Relaxed point defects in GeS2 (P21/c)

Each is one defect in a periodic cell, named by the atoms that it adds and removes. Nearby atoms may have rearranged, and its site needn't be the most stable one. Unless it was free, the lattice is the bulk crystal's, which may come from another functional.

Cl in place of one S atom (ClGe32S63, charge -1), loosely relaxed in r2SCAN+rVV10:
96
Lattice="6.5523 0 11.4484 6.886 0 -11.4385 0 16.1224 0" pbc="T T T"
S 7.399 5.362 -10.316
Ge 5.746 4.845 -8.916
Ge 5.89 10.475 -8.858
S 8.059 10.878 -8.899
Ge 8.004 2.307 -8.363
Ge 8.085 13.066 -8.299
S 5.778 2.737 -8.248
S 9.068 4.008 -7.308
S 5.674 6.169 -7.123
Cl 8.197 0.662 -6.976
S 5.072 9.777 -6.879
S 6.386 13.401 -6.845
S 10.596 2.714 -4.61
S 3.938 2.841 -4.647
S 7.181 2.765 -4.534
S 8.548 6.271 -4.481
S 7.948 9.866 -4.277
S 5.307 15.557 -4.331
S 4.606 11.971 -4.174
Ge 2.305 8.136 -3.378
S 4.509 8.477 -3.402
S 11.223 8.501 -3.396
Ge 2.179 2.524 -3.326
Ge 9.02 8.132 -3.342
Ge 8.903 2.463 -3.184
S 7.893 13.312 -3.183
Ge 5.683 13.675 -3.183
Ge 5.513 3.15 -3.111
S 2.13 0.431 -2.581
Ge 7.768 5.623 -2.481
Ge 4.537 10.52 -2.505
Ge 11.25 10.53 -2.466
Ge 7.907 11.201 -2.497
Ge 4.323 0.05 -2.41
Ge 11.156 0.081 -2.329
S 8.948 0.43 -2.271
S 5.572 5.237 -2.336
S 2.131 3.939 -1.616
S 8.928 3.952 -1.545
S 5.347 1.769 -1.378
S 12.252 1.819 -1.425
S 1.46 7.499 -1.401
S 8.209 7.501 -1.35
S 4.704 14.311 -1.252
S 11.62 14.356 -1.169
S 2.835 10.796 -1.094
S 6.221 10.797 -1.091
S 9.544 10.78 -1.055
Ge 2.945 15.82 0.889
S 1.894 1.819 1.119
S 7.241 5.345 1.112
S 10.658 5.292 1.091
S 3.919 5.379 1.106
S 8.561 1.757 1.169
S 1.183 14.269 1.325
S 12.035 8.599 1.429
S 5.161 8.689 1.409
S 7.917 14.286 1.423
S 11.217 12.094 1.636
S 4.528 12.276 1.632
S 11.204 15.66 2.269
Ge 9.005 16.023 2.329
Ge 5.566 4.963 2.534
Ge 2.21 5.537 2.532
Ge 8.955 5.585 2.492
S 7.815 10.87 2.51
Ge 5.599 10.56 2.567
S 4.459 15.814 2.655
Ge 7.756 2.422 3.149
S 5.565 2.849 3.218
Ge 7.86 12.979 3.223
Ge 11.239 13.642 3.226
Ge 4.479 13.753 3.323
S 8.99 7.607 3.419
Ge 11.2 7.938 3.395
Ge 4.385 8.011 3.398
S 2.206 7.548 3.511
S 8.918 4.078 4.112
S 8.18 0.565 4.311
S 5.549 6.31 4.303
S 4.795 9.871 4.549
S 9.521 13.414 4.631
S 2.772 13.314 4.677
S 6.206 13.33 4.673
S 7.015 2.862 6.761
S 8.398 6.291 6.91
S 7.785 9.872 7.14
S 5.09 15.559 7.123
S 4.377 12.024 7.338
Ge 5.361 3.16 8.24
S 7.725 13.302 8.198
Ge 5.528 13.699 8.28
Ge 7.574 5.637 8.892
Ge 7.741 11.202 8.923
S 5.37 5.267 8.961
S 6.073 10.809 10.35

Cl in place of one S atom (ClGe32S63, charge -3), loosely relaxed in r2SCAN+rVV10:
96
Lattice="6.5523 0 11.4484 6.886 0 -11.4385 0 16.1224 0" pbc="T T T"
S 7.345 5.268 -10.346
S 7.972 10.913 -8.98
Ge 5.665 4.9 -8.919
Ge 5.765 10.537 -8.94
Ge 8.007 13.03 -8.285
Ge 7.893 2.455 -8.189
S 5.687 2.805 -8.185
S 8.989 4.168 -7.25
S 5.659 6.277 -7.163
S 8.307 0.581 -7.054
S 4.946 9.853 -6.963
S 6.301 13.442 -6.912
S 3.893 2.656 -4.662
S 7.271 3.071 -4.698
S 10.555 2.863 -4.552
S 8.553 6.335 -4.529
S 5.292 15.556 -4.396
S 7.983 9.936 -4.316
S 4.662 11.991 -4.17
Ge 8.995 8.157 -3.359
S 4.608 8.479 -3.381
S 11.208 8.478 -3.368
Ge 5.585 3.204 -3.327
Ge 2.4 8.078 -3.341
S 7.948 13.389 -3.259
Ge 2.188 2.445 -3.242
Ge 5.738 13.718 -3.219
Ge 8.797 2.119 -3.085
Ge 7.977 11.278 -2.551
Ge 10.886 0.018 -2.549
S 5.533 5.28 -2.51
Ge 7.764 5.597 -2.536
Ge 4.606 10.53 -2.505
Ge 11.31 10.547 -2.528
Ge 4.467 0.122 -2.414
S 2.26 0.412 -2.309
S 2.288 3.932 -1.593
S 8.864 4.011 -1.559
S 12.321 1.664 -1.472
S 5.602 1.826 -1.539
S 1.559 7.448 -1.369
S 8.1 7.551 -1.416
S 11.791 14.268 -1.344
S 4.911 14.375 -1.252
S 2.89 10.779 -1.116
S 6.298 10.881 -1.118
S 9.605 10.861 -1.115
Cl 9.08 15.964 -0.569
S 10.574 5.269 1.093
S 8.279 2.016 1.246
S 3.894 5.292 1.163
S 7.132 5.277 1.204
S 1.866 1.825 1.272
S 5.179 8.629 1.398
S 11.938 8.646 1.365
S 7.804 14.158 1.384
S 1.222 14.383 1.398
S 11.221 12.207 1.524
S 4.503 12.207 1.614
Ge 8.874 16.092 1.944
S 11.119 15.733 2.213
S 4.494 15.716 2.404
Ge 2.291 16.083 2.41
Ge 8.888 5.515 2.533
Ge 2.141 5.585 2.495
Ge 5.608 10.498 2.549
S 7.807 10.804 2.547
Ge 5.493 4.908 2.673
Ge 11.131 13.736 3.145
Ge 7.819 12.947 3.212
Ge 7.681 2.411 3.33
Ge 11.101 7.981 3.338
Ge 4.489 13.669 3.294
S 2.121 7.647 3.35
S 8.91 7.592 3.379
Ge 4.322 8.006 3.374
S 5.485 2.879 3.551
S 8.161 0.444 4.168
S 8.875 4.115 4.234
S 5.404 6.334 4.386
S 4.72 9.874 4.514
S 9.502 13.347 4.606
S 2.728 13.405 4.641
S 6.18 13.32 4.663
S 7.056 2.809 6.849
S 5.333 15.459 6.854
S 8.497 6.234 6.958
S 7.872 9.778 7.131
S 4.539 11.953 7.242
S 7.871 13.225 8.071
Ge 5.656 13.751 8.131
Ge 5.318 3.048 8.295
Ge 7.629 5.568 8.934
Ge 7.806 11.183 8.864
S 5.458 5.208 9.022
S 6.156 10.717 10.293

Cl in place of one S atom (ClGe32S63, charge -2, atomic moments summing to 0.7 μB), loosely relaxed in r2SCAN+rVV10:
96
Lattice="6.5523 0 11.4484 6.886 0 -11.4385 0 16.1224 0" pbc="T T T"
S 7.344 5.318 -10.344
S 7.976 10.925 -9.016
Ge 5.663 4.941 -8.921
Ge 5.773 10.542 -8.937
Ge 8.003 13.035 -8.314
Ge 7.867 2.464 -8.241
S 5.667 2.839 -8.204
S 8.98 4.152 -7.285
S 5.648 6.298 -7.151
S 8.3 0.585 -7.119
S 4.977 9.878 -6.946
S 6.317 13.426 -6.905
S 7.337 2.797 -4.706
S 10.722 3.014 -4.7
S 3.988 2.644 -4.622
S 8.683 6.234 -4.514
S 7.968 9.787 -4.3
S 5.324 15.541 -4.349
S 4.617 12.005 -4.179
Ge 2.334 8.121 -3.357
S 4.538 8.497 -3.403
S 11.271 8.462 -3.372
Ge 9.097 2.145 -3.287
Ge 5.704 3.099 -3.274
Ge 9.073 8.066 -3.342
S 7.94 13.263 -3.306
Ge 2.296 2.445 -3.189
Ge 5.751 13.677 -3.208
Ge 7.952 11.165 -2.559
S 5.673 5.199 -2.534
Ge 7.899 5.486 -2.529
Ge 4.557 10.541 -2.523
Ge 11.284 10.523 -2.519
Ge 10.724 0.029 -2.385
Ge 4.523 0.074 -2.349
S 2.32 0.412 -2.256
S 8.955 3.815 -1.604
S 2.364 3.967 -1.573
S 12.148 1.681 -1.453
S 5.643 1.78 -1.461
S 8.235 7.414 -1.383
S 1.535 7.486 -1.369
S 11.676 14.277 -1.313
S 2.839 10.86 -1.152
S 4.949 14.313 -1.221
S 6.259 10.825 -1.131
S 9.57 10.759 -1.102
Cl 8.839 15.943 -0.893
S 3.89 5.341 1.146
S 10.567 5.334 1.101
S 1.804 1.84 1.203
S 7.159 5.288 1.18
S 8.391 1.883 1.299
S 5.188 8.663 1.403
S 11.922 8.659 1.374
S 7.835 14.305 1.441
S 1.167 14.381 1.358
S 11.197 12.208 1.543
S 4.492 12.214 1.584
S 4.449 15.723 2.282
S 11.106 15.736 2.252
Ge 2.247 16.097 2.33
Ge 8.888 16.094 2.317
Ge 2.144 5.609 2.497
Ge 8.882 5.582 2.538
S 7.804 10.881 2.526
Ge 5.499 4.941 2.632
Ge 5.603 10.532 2.554
Ge 7.81 13.003 3.222
Ge 4.473 13.705 3.234
Ge 11.148 13.717 3.171
Ge 7.705 2.467 3.333
S 8.901 7.64 3.413
S 2.146 7.653 3.391
Ge 4.344 8.026 3.383
Ge 11.099 8.012 3.359
S 5.506 2.883 3.452
S 8.868 4.165 4.237
S 8.149 0.552 4.381
S 5.436 6.338 4.365
S 4.749 9.893 4.525
S 2.73 13.445 4.594
S 6.152 13.412 4.641
S 9.489 13.397 4.623
S 7.143 2.735 6.906
S 4.977 15.477 6.892
S 8.454 6.263 6.953
S 7.816 9.83 7.114
S 4.419 11.947 7.251
S 7.716 13.298 8.024
Ge 5.486 13.758 8.127
Ge 5.379 3.06 8.276
Ge 7.747 11.247 8.836
Ge 7.669 5.583 8.953
S 5.51 5.168 9.097
S 6.118 10.8 10.293

Cl in place of one S atom (ClGe32S63, atomic moments summing to 0.7 μB), loosely relaxed in r2SCAN+rVV10:
96
Lattice="6.5523 0 11.4484 6.886 0 -11.4385 0 16.1224 0" pbc="T T T"
S 7.388 5.304 -10.22
S 8.012 10.84 -9.031
Ge 5.807 10.506 -8.947
Ge 5.7 4.978 -8.794
Ge 8.048 12.986 -8.452
Ge 7.894 2.511 -8.199
S 5.703 2.876 -8.058
S 9.074 4.117 -7.201
S 5.666 6.345 -7.047
S 6.425 13.429 -6.961
S 4.984 9.926 -6.943
Cl 8.118 0.838 -6.772
S 3.959 2.779 -4.469
S 10.651 2.763 -4.515
S 7.224 2.88 -4.423
S 8.522 6.231 -4.444
S 7.922 9.823 -4.372
S 5.27 15.613 -4.305
S 4.542 12.039 -4.223
S 4.517 8.499 -3.478
S 11.214 8.488 -3.501
Ge 2.321 8.11 -3.38
Ge 9.011 8.126 -3.381
S 7.887 13.301 -3.368
Ge 5.691 13.694 -3.241
Ge 2.232 2.458 -3.106
Ge 8.952 2.511 -3.092
Ge 5.559 3.18 -2.978
Ge 4.522 10.545 -2.585
Ge 11.234 10.53 -2.601
Ge 7.897 11.203 -2.631
Ge 7.786 5.646 -2.409
Ge 4.46 0.056 -2.288
Ge 11.151 0.062 -2.33
S 2.254 0.415 -2.212
S 8.951 0.449 -2.239
S 5.59 5.263 -2.2
S 2.187 3.939 -1.458
S 8.98 4.004 -1.456
S 1.516 7.521 -1.368
S 8.242 7.559 -1.351
S 5.532 1.753 -1.275
S 12.256 1.752 -1.34
S 2.81 10.817 -1.185
S 6.227 10.829 -1.2
S 9.538 10.812 -1.186
S 4.915 14.274 -1.224
S 11.591 14.29 -1.245
S 8.545 1.817 1.216
S 3.905 5.301 1.184
S 7.222 5.291 1.216
S 10.622 5.358 1.202
S 1.159 14.264 1.182
S 1.815 1.752 1.332
S 7.97 14.323 1.322
S 5.297 8.542 1.418
S 11.892 8.612 1.411
S 4.539 12.05 1.478
S 11.247 12.175 1.507
S 4.597 15.613 1.967
S 11.217 15.717 2.219
Ge 2.36 15.881 2.3
Ge 9.012 16.055 2.306
S 7.913 10.866 2.375
Ge 5.72 10.452 2.497
Ge 5.542 4.898 2.631
Ge 2.214 5.61 2.593
Ge 8.912 5.59 2.612
Ge 4.573 13.649 3.01
Ge 7.916 12.974 3.09
Ge 11.247 13.683 3.133
Ge 7.764 2.414 3.228
S 5.564 2.791 3.34
Ge 4.462 7.978 3.421
Ge 11.096 8.033 3.425
S 2.25 7.644 3.492
S 8.903 7.622 3.536
S 8.906 4.068 4.223
S 8.2 0.515 4.317
S 5.5 6.243 4.401
S 2.819 13.51 4.392
S 4.925 9.862 4.509
S 6.207 13.351 4.477
S 9.54 13.404 4.54
S 7.094 2.746 6.936
S 8.44 6.209 6.988
S 7.769 9.799 7.078
S 5.072 15.59 7.1
S 4.348 12.029 7.203
S 7.691 13.287 8.063
Ge 5.494 13.684 8.186
Ge 5.417 3.137 8.36
Ge 7.725 11.191 8.811
Ge 7.636 5.618 8.994
S 5.436 5.238 9.091
S 6.046 10.814 10.232

Cl in place of one S atom (ClGe32S63, charge +1), loosely relaxed in r2SCAN+rVV10:
96
Lattice="6.5523 0 11.4484 6.886 0 -11.4385 0 16.1224 0" pbc="T T T"
S 7.426 4.972 -10.119
S 8.025 10.892 -8.951
Ge 5.828 10.496 -8.879
Ge 7.817 2.881 -8.827
Ge 5.534 4.929 -8.774
S 5.686 2.781 -8.192
Ge 8.012 12.986 -8.213
S 9.14 3.925 -7.362
Cl 8.21 0.623 -7.321
S 5.613 6.272 -7.034
S 5.022 9.885 -6.875
S 6.313 13.401 -6.839
S 3.968 2.684 -4.591
S 7.28 2.724 -4.579
S 10.681 2.689 -4.581
S 8.618 6.221 -4.536
S 7.962 9.817 -4.341
S 5.294 15.538 -4.308
S 4.544 12.006 -4.142
S 11.265 8.462 -3.47
Ge 2.322 8.105 -3.389
Ge 9.065 8.097 -3.411
S 4.525 8.464 -3.447
S 7.904 13.259 -3.275
Ge 2.26 2.433 -3.186
Ge 8.97 2.433 -3.175
Ge 5.709 13.655 -3.177
Ge 5.606 3.103 -3.149
Ge 7.923 11.152 -2.561
Ge 7.819 5.596 -2.537
Ge 4.54 10.495 -2.521
Ge 11.269 10.483 -2.521
S 5.622 5.209 -2.435
Ge 4.481 0.043 -2.319
Ge 11.166 0.027 -2.303
S 2.273 0.402 -2.264
S 8.966 0.404 -2.252
S 8.966 3.945 -1.554
S 2.27 3.96 -1.574
S 5.563 1.767 -1.373
S 12.258 1.756 -1.366
S 1.499 7.472 -1.396
S 8.246 7.48 -1.417
S 4.917 14.304 -1.181
S 11.608 14.283 -1.173
S 2.837 10.744 -1.108
S 9.558 10.736 -1.118
S 6.245 10.771 -1.136
S 1.802 1.702 0.947
S 3.882 5.373 1.136
S 7.199 5.413 1.135
S 10.624 5.446 1.114
S 8.577 1.83 1.179
S 5.156 8.677 1.406
S 1.116 14.306 1.407
S 7.844 14.387 1.385
S 11.983 8.588 1.469
S 11.235 12.138 1.573
S 4.45 12.245 1.579
S 11.183 15.665 2.223
Ge 2.224 16.041 2.202
Ge 8.99 16.077 2.314
S 7.786 10.934 2.434
S 4.4 15.771 2.386
Ge 8.894 5.685 2.522
Ge 5.59 10.565 2.528
Ge 5.551 4.986 2.568
Ge 2.283 5.633 2.648
Ge 7.811 2.482 3.177
Ge 7.821 13.039 3.151
Ge 11.179 13.653 3.188
S 5.616 2.897 3.312
Ge 4.442 13.692 3.253
Ge 4.368 8.067 3.405
S 2.142 7.662 3.472
S 8.901 7.696 3.474
Ge 11.106 8.031 3.453
S 8.981 4.148 4.123
S 8.213 0.608 4.315
S 5.419 6.316 4.347
S 4.788 9.93 4.53
S 6.168 13.437 4.604
S 9.468 13.421 4.591
S 2.744 13.436 4.663
S 7.112 2.722 6.876
S 8.424 6.243 6.919
S 7.794 9.83 7.117
S 5.116 15.538 7.149
S 4.401 11.993 7.297
S 7.736 13.273 8.192
Ge 5.432 3.095 8.301
Ge 5.537 13.654 8.274
Ge 7.636 5.601 8.912
Ge 7.755 11.165 8.897
S 5.446 5.195 9.037
S 6.079 10.758 10.315

One S vacancy (Ge32S63, charge +2), loosely relaxed in r2SCAN+rVV10:
95
Lattice="6.5523 0 11.4484 6.886 0 -11.4385 0 16.1224 0" pbc="T T T"
S 7.329 5.384 -10.297
S 7.99 10.901 -9.03
Ge 5.648 4.954 -8.892
Ge 5.794 10.512 -8.932
Ge 7.85 2.441 -8.27
Ge 8.012 12.995 -8.282
S 5.655 2.832 -8.231
S 9 4.114 -7.308
S 8.29 0.587 -7.109
S 5.591 6.282 -7.114
S 4.989 9.881 -6.939
S 6.328 13.381 -6.872
S 10.685 2.917 -4.708
S 7.134 2.918 -4.648
S 3.917 2.752 -4.533
S 8.292 6.141 -4.276
S 7.999 9.674 -4.313
S 5.27 15.518 -4.334
S 4.521 11.956 -4.182
Ge 8.933 3.857 -3.793
S 4.591 8.426 -3.512
Ge 2.403 8.007 -3.402
S 11.286 8.386 -3.378
S 7.882 13.198 -3.389
Ge 9.097 8.072 -3.204
Ge 5.682 13.616 -3.227
Ge 2.224 2.389 -3.137
Ge 5.543 3.151 -3.069
Ge 4.56 10.447 -2.56
Ge 7.906 11.126 -2.596
Ge 11.273 10.47 -2.528
Ge 4.495 0 -2.323
S 2.269 0.35 -2.252
S 5.35 5.224 -2.198
Ge 12.105 16.113 -2.226
Ge 7.482 5.744 -2.072
S 8.809 3.987 -1.601
S 2.11 3.831 -1.465
S 5.575 1.725 -1.374
S 1.617 7.454 -1.37
S 12.018 1.934 -1.334
S 8.201 7.631 -1.187
S 6.245 10.774 -1.162
S 4.94 14.252 -1.21
S 12.025 14.253 -1.155
S 2.855 10.647 -1.14
S 9.552 10.722 -1.142
S 7.17 5.327 1.127
S 3.832 5.381 1.12
S 10.568 5.363 1.103
S 1.815 1.802 1.201
S 8.555 1.808 1.174
S 5.188 8.634 1.408
S 11.915 8.634 1.388
S 1.199 14.349 1.396
S 7.875 14.358 1.39
S 4.468 12.159 1.562
S 11.183 12.17 1.551
S 11.187 15.705 2.248
S 4.467 15.709 2.3
Ge 8.985 16.069 2.323
S 7.828 10.903 2.432
Ge 2.266 16.073 2.356
Ge 5.47 4.933 2.543
Ge 8.875 5.631 2.523
Ge 2.137 5.659 2.536
Ge 5.631 10.512 2.537
Ge 7.717 2.449 3.152
S 5.512 2.815 3.204
Ge 7.85 13.006 3.153
Ge 4.461 13.664 3.186
Ge 11.191 13.675 3.178
S 8.874 7.66 3.436
Ge 4.381 8.008 3.403
Ge 11.081 8.02 3.379
S 2.175 7.655 3.517
S 8.829 4.118 4.142
S 8.151 0.587 4.305
S 5.477 6.267 4.319
S 4.846 9.865 4.537
S 2.761 13.408 4.604
S 6.16 13.365 4.579
S 9.484 13.44 4.589
S 7.04 2.631 6.913
S 8.495 6.108 6.977
S 7.792 9.666 7.085
S 5.463 15.533 7.146
S 4.345 12.001 7.282
S 7.867 13.107 7.991
Ge 5.708 13.496 8.186
Ge 5.398 3.258 8.251
Ge 7.815 11.034 8.825
Ge 7.694 5.579 8.991
S 5.451 5.29 9.071
S 6.1 10.823 10.257

One S vacancy (Ge32S63, charge -2), relaxed in r2SCAN+rVV10:
95
Lattice="6.5523 0 11.4484 6.886 0 -11.4385 0 16.1224 0" pbc="T T T"
S 7.395 5.303 -10.282
S 8.004 10.935 -8.976
Ge 5.701 4.937 -8.879
Ge 5.806 10.54 -8.939
Ge 8.012 13.043 -8.257
Ge 7.936 2.484 -8.161
S 5.738 2.872 -8.05
S 9.077 4.153 -7.206
S 5.628 6.321 -7.135
S 8.361 0.6 -7.041
S 4.957 9.901 -6.966
S 6.335 13.425 -6.834
S 8.407 6.375 -4.565
S 4.228 2.576 -4.407
S 7.913 9.92 -4.236
S 4.673 12.055 -4.098
S 5.331 15.676 -4.005
Ge 8.619 2.501 -3.856
S 11.19 8.481 -3.489
Ge 2.329 8.102 -3.402
Ge 8.974 8.125 -3.365
S 4.532 8.499 -3.439
Ge 2.404 2.44 -3.214
Ge 5.69 13.738 -2.988
S 7.897 13.356 -2.949
Ge 5.98 2.796 -2.822
S 8.842 0.509 -2.568
Ge 10.994 0.157 -2.535
Ge 7.801 5.549 -2.51
Ge 4.544 10.521 -2.503
Ge 11.23 10.487 -2.526
Ge 7.899 11.204 -2.428
S 2.107 0.387 -2.345
S 5.667 5.07 -2.308
Ge 4.288 0.054 -2.039
S 9.117 3.879 -1.972
S 12.239 1.747 -1.562
S 2.294 3.978 -1.59
S 1.464 7.455 -1.454
S 8.293 7.443 -1.362
S 11.451 14.412 -1.307
S 2.808 10.792 -1.134
S 4.686 14.198 -1.051
S 6.209 10.719 -1.05
S 9.576 10.729 -1.049
S 5.051 1.761 -0.9
S 3.894 5.332 1.122
S 7.229 5.278 1.081
S 10.648 5.291 1.074
S 8.576 1.836 1.175
S 1.837 1.857 1.271
S 5.236 8.629 1.411
S 11.979 8.655 1.374
S 1.172 14.396 1.42
S 7.897 14.36 1.371
S 11.259 12.23 1.539
S 4.461 12.158 1.618
S 4.471 15.701 2.317
S 11.195 15.72 2.271
Ge 8.991 16.092 2.306
S 7.835 10.919 2.426
Ge 2.273 16.107 2.39
Ge 5.561 4.925 2.525
Ge 8.931 5.576 2.464
Ge 2.205 5.598 2.554
Ge 5.642 10.504 2.551
Ge 7.852 13.026 3.144
Ge 7.782 2.461 3.183
Ge 4.467 13.675 3.238
Ge 11.204 13.701 3.199
S 5.587 2.836 3.264
S 8.912 7.643 3.32
Ge 11.106 8.025 3.343
S 2.222 7.651 3.433
Ge 4.427 7.983 3.401
S 8.933 4.13 4.143
S 8.186 0.575 4.304
S 5.53 6.262 4.311
S 4.873 9.845 4.547
S 2.754 13.43 4.641
S 6.194 13.383 4.593
S 9.495 13.401 4.593
S 3.973 2.565 6.599
S 7.296 2.835 6.818
S 8.504 6.261 6.874
S 5.077 15.531 6.989
S 7.803 9.84 7.093
S 4.363 11.991 7.292
Ge 5.44 3.081 8.086
S 7.674 13.297 8.188
Ge 5.461 13.725 8.221
Ge 7.645 5.545 8.839
S 5.453 5.192 8.869
Ge 7.723 11.185 8.858
S 6.068 10.738 10.285

One S vacancy (Ge32S63, charge +1, atomic moments summing to 0.7 μB), loosely relaxed in r2SCAN+rVV10:
95
Lattice="6.5523 0 11.4484 6.886 0 -11.4385 0 16.1224 0" pbc="T T T"
S 7.332 5.36 -10.287
S 7.992 10.905 -8.968
Ge 5.638 4.944 -8.895
Ge 5.795 10.511 -8.905
Ge 7.842 2.442 -8.234
S 5.648 2.833 -8.199
Ge 8.008 13.007 -8.245
S 8.988 4.111 -7.267
S 8.284 0.569 -7.102
S 5.579 6.282 -7.122
S 4.956 9.867 -6.931
S 6.327 13.409 -6.835
S 10.706 2.444 -4.679
S 7.169 2.283 -4.524
S 3.906 2.663 -4.524
S 8.53 6.254 -4.395
S 7.998 9.954 -4.293
S 5.1 15.521 -4.26
S 4.56 11.931 -4.136
Ge 8.911 3.623 -4.024
Ge 2.402 8.013 -3.38
S 4.602 8.397 -3.382
Ge 9.005 8.198 -3.308
S 11.223 8.512 -3.346
S 7.815 13.39 -3.212
Ge 2.204 2.427 -3.131
Ge 5.608 3.016 -3.117
Ge 5.596 13.652 -3.143
S 5.538 5.161 -2.466
Ge 4.581 10.443 -2.489
Ge 11.25 10.561 -2.493
Ge 7.91 11.281 -2.513
Ge 7.696 5.709 -2.323
Ge 4.356 0.008 -2.237
S 2.139 0.402 -2.179
S 8.895 3.914 -1.77
S 2.06 3.905 -1.496
S 1.473 7.462 -1.412
S 5.406 1.744 -1.292
S 12.168 1.977 -1.34
S 8.133 7.633 -1.305
S 2.845 10.674 -1.108
S 6.255 10.812 -1.092
S 9.573 10.908 -1.078
S 4.776 14.242 -1.142
S 12.13 14.287 -1.146
S 3.836 5.349 1.128
S 7.163 5.301 1.098
S 10.575 5.341 1.077
S 1.811 1.817 1.227
S 8.548 1.807 1.172
S 5.196 8.631 1.416
S 11.934 8.644 1.391
S 1.207 14.34 1.416
S 7.878 14.35 1.391
S 4.455 12.155 1.591
S 11.215 12.186 1.574
S 4.469 15.711 2.323
S 11.187 15.706 2.261
Ge 8.982 16.072 2.319
S 7.823 10.903 2.441
Ge 2.268 16.078 2.363
Ge 5.493 4.932 2.543
Ge 2.143 5.632 2.547
Ge 8.868 5.613 2.482
Ge 5.626 10.505 2.553
Ge 7.727 2.453 3.159
S 5.528 2.822 3.239
Ge 7.852 13.006 3.159
Ge 4.458 13.665 3.209
Ge 11.195 13.685 3.205
S 8.867 7.651 3.383
Ge 4.385 7.997 3.408
Ge 11.071 8.012 3.364
S 2.18 7.645 3.497
S 8.858 4.124 4.126
S 8.159 0.583 4.304
S 5.487 6.266 4.322
S 4.842 9.856 4.55
S 2.761 13.422 4.633
S 6.166 13.363 4.588
S 9.483 13.424 4.604
S 7.087 2.658 6.861
S 8.524 6.14 6.948
S 7.855 9.7 7.08
S 5.494 15.559 7.152
S 4.334 12.085 7.304
S 7.903 13.116 7.959
Ge 5.361 3.19 8.141
Ge 5.748 13.533 8.183
Ge 7.832 11.058 8.826
S 5.358 5.278 8.851
Ge 7.596 5.591 8.907
Ge 5.358 0.03 9.229
S 6.117 10.891 10.261

One Ge vacancy (Ge31S64, charge -4), relaxed in r2SCAN+rVV10:
95
Lattice="6.5523 0 11.4484 6.886 0 -11.4385 0 16.1224 0" pbc="T T T"
S 7.402 5.36 -10.304
Ge 5.638 4.981 -8.981
S 7.964 10.912 -8.965
Ge 5.761 10.496 -8.895
Ge 7.859 2.5 -8.326
S 5.649 2.837 -8.345
Ge 7.993 13.007 -8.234
S 8.926 4.114 -7.254
S 8.208 0.598 -7.175
S 5.592 6.264 -7.161
S 4.944 9.84 -6.92
S 6.299 13.393 -6.834
S 3.982 2.727 -4.658
S 7.265 2.441 -4.589
S 10.708 2.614 -4.635
S 8.824 6.036 -4.6
S 7.699 9.787 -4.35
S 5.302 15.474 -4.288
S 4.501 12.039 -4.027
S 11.417 8.382 -3.513
S 4.61 8.454 -3.454
Ge 2.405 8.128 -3.402
Ge 2.275 2.49 -3.258
Ge 9.001 2.38 -3.203
Ge 5.654 3.141 -3.217
S 7.919 13.251 -3.052
Ge 5.767 13.619 -3.086
Ge 8.064 5.607 -2.729
S 5.755 5.216 -2.566
Ge 11.292 10.242 -2.596
Ge 7.952 10.956 -2.649
Ge 4.643 10.46 -2.463
S 2.242 0.437 -2.377
Ge 4.449 0.045 -2.348
Ge 11.31 0.045 -2.306
S 9.105 0.333 -2.287
S 8.921 3.8 -1.56
S 2.221 3.977 -1.618
S 5.474 1.802 -1.423
S 12.365 1.821 -1.427
S 1.529 7.487 -1.431
S 9.617 10.739 -1.168
S 8.258 7.151 -1.07
S 2.89 10.664 -1.077
S 6.29 10.751 -1.055
S 11.77 14.344 -1.123
S 4.857 14.351 -1.139
S 7.313 6.139 0.466
S 10.643 5.482 0.984
S 8.39 1.716 1.141
S 1.842 1.804 1.145
S 3.981 5.459 1.277
S 11.91 8.645 1.387
S 1.193 14.326 1.405
S 7.86 14.292 1.435
S 5.055 8.63 1.63
S 4.468 12.217 1.647
S 11.161 12.167 1.589
Ge 8.712 5.706 2.188
S 11.126 15.691 2.291
Ge 2.234 16.088 2.327
Ge 8.915 16.056 2.342
S 4.439 15.745 2.385
Ge 2.212 5.645 2.567
S 7.722 10.868 2.585
Ge 5.822 5.204 2.688
Ge 5.498 10.511 2.701
Ge 7.647 2.469 3.154
Ge 7.794 12.983 3.23
Ge 11.153 13.66 3.219
S 5.524 2.971 3.329
Ge 4.434 13.701 3.281
S 8.852 7.629 3.382
Ge 11.043 7.982 3.36
S 2.043 7.648 3.544
Ge 4.239 8.028 3.671
S 8.947 4.145 3.84
S 8.154 0.612 4.326
S 5.214 6.305 4.632
S 9.458 13.411 4.646
S 4.691 9.966 4.708
S 2.715 13.434 4.675
S 6.149 13.45 4.662
S 7.136 2.79 6.789
S 8.492 6.27 6.886
S 7.943 9.892 7.118
S 5.257 15.509 7.168
S 4.392 12.022 7.363
Ge 5.44 3.145 8.215
S 7.81 13.243 8.224
Ge 5.596 13.589 8.312
S 5.418 5.277 8.839
Ge 7.623 5.646 8.851
Ge 7.79 11.133 8.96
S 6.076 10.858 10.314
